Relaxed structures: Al0.9375Ga0.0625As/GaAs0.875P0.125 on GaAs(001)

Each layer is strained to the substrate's lattice, and an alloy is one quasirandom cell.

A superlattice of the two layers (Al23As45Ga25P3), relaxed in r2SCAN:
96
Lattice="7.9917 0 0 0 7.9917 0 0 0 33.834" pbc="T T T"
Al 4.007 0.001 0.712
Al 7.98 0.006 0.704
Al -0.001 3.99 0.721
Al 3.996 3.995 0.73
As 1.996 0.003 2.117
As 5.996 0.002 2.139
As 1.996 3.994 2.14
As 5.996 3.994 2.143
Al 1.996 5.999 3.547
Al 1.997 1.993 3.553
Al 5.995 1.997 3.56
Al 5.996 5.994 3.556
As 0.001 1.996 4.976
As 3.995 1.997 4.974
As 0.002 5.996 4.972
As 3.994 5.996 4.969
Al 0.002 3.998 6.391
Al 3.994 3.998 6.389
Al 0.001 7.99 6.393
Al 3.995 7.99 6.391
As 1.999 0 7.809
As 5.994 0.004 7.807
As 1.999 3.996 7.809
As 5.994 3.992 7.807
Al 1.999 1.998 9.227
Al 5.994 1.997 9.232
Al 1.998 5.994 9.224
Ga 5.994 5.995 9.227
As 0.002 1.996 10.646
As 3.994 1.996 10.647
As 0.005 5.996 10.648
As 3.991 5.996 10.647
Al 0.003 0.001 12.068
Al 3.993 0 12.068
Al -0.001 3.995 12.06
Al 3.997 3.996 12.06
As 5.994 0 13.479
As 1.998 3.997 13.477
As 5.994 3.996 13.476
As 1.998 7.991 13.5
Al 1.999 2.01 14.91
Al 5.993 1.999 14.894
Al 1.996 5.982 14.91
Al 5.997 5.993 14.892
As 4.005 2.008 16.313
As 7.983 2.009 16.311
As 4.005 5.983 16.313
As 7.983 5.983 16.315
Ga 4 0 17.714
Ga 7.988 0.002 17.713
Ga 4.043 3.995 17.752
Ga 7.945 3.994 17.753
As 1.996 0.002 19.121
As 5.995 0.002 19.125
As 1.997 3.994 19.119
P 5.995 3.994 19.123
Ga 1.994 2 20.532
Ga 5.998 2.044 20.496
Ga 5.995 5.948 20.489
Ga 1.996 5.992 20.524
As 4.004 2.005 21.919
As 7.984 2.006 21.941
As 4.003 5.987 21.915
As 7.984 5.986 21.92
Ga 3.996 3.997 23.332
Ga 4.003 7.991 23.322
Ga 7.984 7.981 23.34
Ga 0 4.008 23.353
As 2.007 7.982 24.75
As 2.008 4.006 24.752
As 5.984 4.006 24.752
As 5.984 7.981 24.75
Ga 2.001 2.004 26.149
Ga 5.99 1.997 26.14
Ga 2.046 5.987 26.19
Ga 5.947 5.994 26.181
As 4.002 2.004 27.556
As 7.985 2.005 27.552
P 4.004 5.985 27.555
As 7.985 5.987 27.551
Ga 4.04 4.041 28.942
Ga 3.998 7.944 28.906
Ga 7.989 7.989 28.945
Ga 7.946 3.999 28.976
As 2.005 4.005 30.327
P 5.985 4.006 30.328
As 2.008 7.982 30.332
As 5.984 7.982 30.333
Ga 2.008 2.001 31.728
Ga 5.981 2.046 31.689
Ga 5.993 5.947 31.71
Ga 1.998 5.99 31.748
As 4.006 2.007 33.142
As 7.981 2.007 33.12
As 4.006 5.985 33.148
As 7.981 5.985 33.145
